Relaxed structures: CdBr2 on HfSe3

In the stack, the two sheets are strained by up to about 3% to share a cell.

The stack (Br22Cd11Hf16Se48), relaxed in r2SCAN+rVV10:
97
Lattice="10.6887 0 0 0.3713 14.6248 0 0 0 26.8577" pbc="T T F"
Se 2.317 0.937 6.969
Se 4.67 0.892 6.968
Se 7.66 0.937 6.969
Se 10.013 0.892 6.966
Se 4.763 4.548 6.967
Se 10.106 4.548 6.967
Se 2.41 4.593 6.968
Se 7.753 4.593 6.969
Se 2.503 8.25 6.968
Se 4.856 8.204 6.967
Se 7.845 8.25 6.969
Se 10.199 8.204 6.967
Se 2.595 11.906 6.969
Se 4.949 11.86 6.968
Se 7.938 11.906 6.969
Se 10.292 11.861 6.967
Hf 3.54 2.743 8.598
Hf 8.883 2.741 8.598
Hf 3.633 6.398 8.598
Hf 8.976 6.398 8.598
Hf 3.726 10.054 8.598
Hf 9.069 10.055 8.598
Hf 3.819 13.711 8.598
Hf 9.162 13.71 8.598
Se 0.866 2.743 9.573
Se 6.21 2.74 9.579
Se 0.963 6.397 9.572
Se 6.304 6.399 9.58
Se 1.054 10.055 9.571
Se 6.397 10.053 9.583
Se 1.143 13.713 9.573
Se 6.488 13.707 9.581
Se 3.491 0.915 10.581
Se 8.835 0.913 10.582
Se 3.586 4.571 10.583
Se 8.93 4.569 10.58
Se 3.682 8.225 10.583
Se 9.023 8.227 10.58
Se 3.773 11.881 10.582
Se 9.114 11.883 10.582
Hf 0.813 0.918 11.558
Hf 6.157 0.911 11.563
Hf 0.917 4.571 11.556
Hf 6.256 4.569 11.562
Hf 1.017 8.227 11.551
Hf 6.354 8.225 11.569
Hf 1.099 11.886 11.553
Hf 6.442 11.88 11.57
Se 10.462 6.425 13.146
Se 2.048 2.722 13.178
Se 7.392 2.704 13.173
Se 5.038 2.772 13.205
Se 10.382 2.769 13.2
Se 2.127 6.379 13.214
Se 5.127 6.427 13.197
Se 7.481 6.362 13.196
Se 2.225 10.049 13.192
Se 7.572 10.03 13.214
Se 5.218 10.073 13.201
Se 10.56 10.069 13.153
Se 2.332 13.702 13.156
Se 5.313 13.729 13.208
Se 7.667 13.684 13.192
Se 10.666 13.726 13.208
Br 4.867 1.052 16.723
Br 7.853 3.731 16.736
Br 3.995 5.036 16.719
Br 6.976 7.716 16.728
Br 3.133 9.021 16.73
Br 6.114 11.699 16.721
Br 2.253 13.006 16.746
Br 9.092 14.366 16.737
Br 1.013 2.378 16.753
Br 10.836 6.374 16.757
Br 9.955 10.37 16.751
Cd 0.307 0.166 18.289
Cd 7.144 1.501 18.273
Cd 3.297 2.831 18.276
Cd 10.126 4.156 18.292
Cd 6.27 5.491 18.27
Cd 2.429 6.816 18.278
Cd 9.253 8.149 18.287
Cd 5.406 9.48 18.271
Cd 1.554 10.801 18.284
Cd 8.385 12.14 18.279
Cd 4.539 13.465 18.276
Br 2.594 0.612 19.821
Br 9.419 1.944 19.828
Br 5.573 3.27 19.818
Br 1.722 4.602 19.824
Br 8.549 5.935 19.825
Br 4.704 7.256 19.82
Br 0.851 8.594 19.824
Br 7.679 9.921 19.823
Br 3.836 11.247 19.821
Br 10.663 12.58 19.826
Br 6.813 13.907 19.82
